Relaxed surfaces of Bi3In3Na2 (P3m1)

Miller indices refer to the conventional cell with roughly a = 4.8 Å, c = 13.4 Å. A slab's termination, or an adsorbate's site, needn't be the most stable one. Unless it was free, the lattice is the bulk crystal's, which may come from another functional.

A (0001) slab (6 Bi, 6 In and 4 Na atoms), relaxed in r2SCAN with the first 6 atoms held:
16
Lattice="4.7435 0 0 0 8.2161 0 0 0 28.3152" pbc="T T F"
Na 2.372 1.369 12.19
Na 0 5.477 12.19
In 0 2.739 13.733
In 2.372 6.847 13.733
Bi 0 0 14.838
Bi 2.372 4.108 14.838
Na 2.372 1.382 7.993
Bi 2.372 4.121 9.495
Bi 0 8.205 9.515
In 0 2.758 10.731
In 2.372 6.826 10.702
In 0 0.037 17.845
In 2.372 4.066 17.829
Bi 2.372 6.847 18.873
Bi 0 2.731 18.95
Na 0 5.498 20.424

A (0001) slab (3 Bi, 3 In and 2 Na atoms), relaxed in r2SCAN with the first 2 atoms held:
8
Lattice="4.7435 0 0 -2.3718 4.108 0 0 0 26.2031" pbc="T T F"
In 0 2.739 11.621
Bi 0 0 12.726
Bi 0 0 7.422
In 0 2.739 8.548
Na 2.372 1.369 9.931
In 0 0 15.636
Bi 0 2.739 16.854
Na 2.372 1.369 18.323

A (01-12) slab (9 Bi, 9 In and 6 Na atoms), relaxed in r2SCAN with the first 10 atoms held:
24
Lattice="4.7435 0 0 0 15.7995 0 0 0 25.1331" pbc="T T F"
In 2.372 4.364 10.705
In 2.372 9.28 10.919
Bi 0 10.926 11.52
Bi 0 0.055 11.725
Na 2.372 13.339 11.654
In 2.372 1.792 12.271
Bi 2.372 6.732 12.47
Na 0 3.759 12.677
In 0 6.5 14.214
In 0 11.416 14.428
Bi 2.372 13.878 7.677
Bi 2.372 8.647 8.009
Na 0 11.205 8.193
In 0 6.971 8.427
Bi 0 4.146 8.906
Na 2.372 1.265 8.982
In 0 14.389 9.232
Na 0 15.774 15.099
Bi 2.372 2.316 15.194
Bi 2.372 13.075 15.275
In 0 3.965 16.131
Bi 0 8.79 16.304
Na 2.372 6.112 16.584
In 2.372 10.484 16.592

A (01-13) slab (24 Bi, 24 In and 16 Na atoms), relaxed in r2SCAN with the first 26 atoms held:
64
Lattice="9.4871 0 0 -2.3718 18.2758 0 0 0 26.9538" pbc="T T F"
Bi 0 9.514 11.72
Bi 4.744 9.514 11.72
Bi 2.372 2.818 12.272
Bi 7.115 2.818 12.272
In 0 4.627 12.474
In 4.744 4.627 12.474
Na 2.372 6.635 12.495
Na 7.115 6.635 12.495
Na 0 0.335 12.685
Na 4.744 0.335 12.685
In 2.372 14.486 12.743
In 7.115 14.486 12.743
Bi 0 16.217 13.016
Bi 4.744 16.217 13.016
In 2.372 9.621 13.477
In 7.115 9.621 13.477
Bi 2.372 12.284 14.754
Bi 7.115 12.284 14.754
Bi 0 5.588 15.305
Bi 4.744 5.588 15.305
In 2.372 7.397 15.508
In 7.115 7.397 15.508
Na 0 9.405 15.528
Na 4.744 9.405 15.528
Na 2.372 3.105 15.718
Na 7.115 3.105 15.718
Na 5.645 3.351 8.1
Bi 7.111 6.404 8.439
Bi 0.029 0.376 8.549
Bi 4.812 0.182 8.6
Bi 2.358 7.263 8.698
In 2.644 4.453 8.764
Na 8.896 3.608 9.281
In 2.476 1.678 9.557
Na 4.73 16.067 9.661
Na -0.037 16.462 9.737
Bi 2.356 13.653 9.86
Bi 7.117 13.677 9.864
In 7.141 1.009 10.037
In 4.85 6.59 10.246
In -0.09 6.681 10.27
In -0.01 12.15 10.561
In 4.739 12.153 10.558
Bi 4.731 0.759 15.796
In 0.27 16.997 15.814
In 4.465 17.007 15.815
Bi -0.002 0.196 16.193
In -0.008 12.568 16.521
In 4.751 12.55 16.528
In 7.113 15.986 17.833
Bi 0.37 15.084 18.067
Bi 4.371 15.081 18.059
In -0.005 2.223 18.326
In 4.74 2.226 18.3
Bi 7.118 8.409 18.321
Bi 2.371 8.517 18.307
In -0.064 10.28 18.54
Na 0.059 5.853 18.603
Na 4.678 5.859 18.589
In 4.808 10.282 18.57
Na 7.111 12.665 18.834
Na 2.376 12.383 18.883
Bi 7.111 3.457 19.323
Bi 2.369 3.41 19.381

A (01-11) slab (9 Bi, 9 In and 6 Na atoms), relaxed in r2SCAN with the first 10 atoms held:
24
Lattice="4.7435 0 0 -2.3718 14.1066 0 0 0 26.9396" pbc="T T F"
In 2.372 9.197 11.34
Na 0 3.412 11.67
Bi 2.372 6.344 12.208
Bi 0 10.642 12.331
Na 2.372 12.945 13.062
Bi 2.372 1.258 13.757
In 0 5.685 13.84
In 0 2.805 14.717
In 0 10.393 15.27
Na 2.372 4.608 15.6
Bi 0 4.841 8.108
In 0 7.695 8.442
Bi 2.372 9.436 8.399
Na 0 11.954 9.277
In 2.372 4.477 9.794
Bi 0 0.035 10.001
In 2.372 1.568 10.667
Bi 0 7.514 16.166
Bi 2.372 11.623 16.595
Na 2.372 0.199 16.871
In 2.372 8.725 17.619
Bi 0 2.738 17.711
In 2.372 4.161 18.933
Na 0 6.35 19.139
